Relaxed surfaces of ZrCrSi (P4/nmm)

Miller indices refer to the conventional cell with roughly a = 3.6 Å, c = 7.2 Å. A slab's termination, or an adsorbate's site, needn't be the most stable one. Unless it was free, the lattice is the bulk crystal's, which may come from another functional.

A (001) slab (4 Cr, 4 Si and 4 Zr atoms), relaxed in r2SCAN:
12
Lattice="3.753 0 0 0 3.753 0 0 0 27.0604" pbc="T T F"
Zr 2.815 2.815 7.662
Si 0.938 0.938 8.254
Cr 2.815 0.938 10.015
Cr 0.938 2.815 10.015
Si 2.815 2.815 11.749
Zr 0.938 0.938 12.497
Zr 2.815 2.815 14.563
Si 0.938 0.938 15.312
Cr 2.815 0.938 17.046
Cr 0.938 2.815 17.046
Si 2.815 2.815 18.807
Zr 0.938 0.938 19.398
